Relaxed crystal structures

BaSrAl2O5 (P4/mmm), relaxed in r2SCAN:
{"group": "P4/mmm", "cell": {"a": 3.812, "c": 7.734}, "sites": [["Ba", "1a", 0, 0, 0], ["Sr", "1b", 0, 0, 0.5], ["Al", "2h", 0.5, 0.5, 0.2347], ["O", "1c", 0.5, 0.5, 0], ["O", "4i", 0, 0.5, 0.2791]]}

BaSrAlO2(BO3) (P4bm), relaxed in r2SCAN:
{"group": "P4bm", "cell": {"a": 5.542, "c": 7.326}, "sites": [["Ba", "2a", 0, 0, 0.291], ["Sr", "2a", 0, 0, 0.7708], ["Al", "2b", 0.5, 0, 0.0414], ["B", "2b", 0.5, 0, 0.4872], ["O", "4c", 0.2685, 0.7685, 0.0025], ["O", "2b", 0.5, 0, 0.2887], ["O", "4c", 0.1555, 0.6555, 0.5657]]}

BaYMgO2(BO3) (P4bm), relaxed in r2SCAN:
{"group": "P4bm", "cell": {"a": 5.542, "c": 7.119}, "sites": [["Ba", "2a", 0, 0, 0.325], ["Y", "2a", 0, 0, 0.8306], ["Mg", "2b", 0.5, 0, 0.058], ["B", "2b", 0.5, 0, 0.5448], ["O", "4c", 0.2532, 0.7532, 0.0121], ["O", "2b", 0.5, 0, 0.3471], ["O", "4c", 0.1559, 0.6559, 0.6328]]}

BaLuMgO2(BO3) (P4bm), relaxed in r2SCAN:
{"group": "P4bm", "cell": {"a": 5.503, "c": 7.069}, "sites": [["Ba", "2a", 0, 0, 0.325], ["Lu", "2a", 0, 0, 0.8304], ["Mg", "2b", 0.5, 0, 0.0523], ["B", "2b", 0.5, 0, 0.5448], ["O", "4c", 0.2533, 0.7533, 0.0058], ["O", "2b", 0.5, 0, 0.3453], ["O", "4c", 0.1572, 0.6572, 0.6328]]}

BaLaMgO2(BO3) (P4bm), relaxed in r2SCAN:
{"group": "P4bm", "cell": {"a": 5.679, "c": 7.312}, "sites": [["Ba", "2a", 0, 0, 0.325], ["La", "2a", 0, 0, 0.8286], ["Mg", "2b", 0.5, 0, 0.072], ["B", "2b", 0.5, 0, 0.5382], ["O", "4c", 0.2526, 0.7526, 0.0264], ["O", "2b", 0.5, 0, 0.3464], ["O", "4c", 0.1518, 0.6518, 0.6244]]}

Ba2SrAlO4F (P4/nmm), relaxed in r2SCAN:
{"group": "P4/nmm", "origin": 2, "cell": {"a": 7.847, "c": 5.318}, "sites": [["Ba", "4e", 0, 0, 0.5], ["Sr", "2c", 0.25, 0.25, 0.0654], ["Al", "2a", 0.75, 0.25, 0], ["O", "8i", 0.25, 0.5585, 0.1846], ["F", "2c", 0.25, 0.25, 0.5997]]}
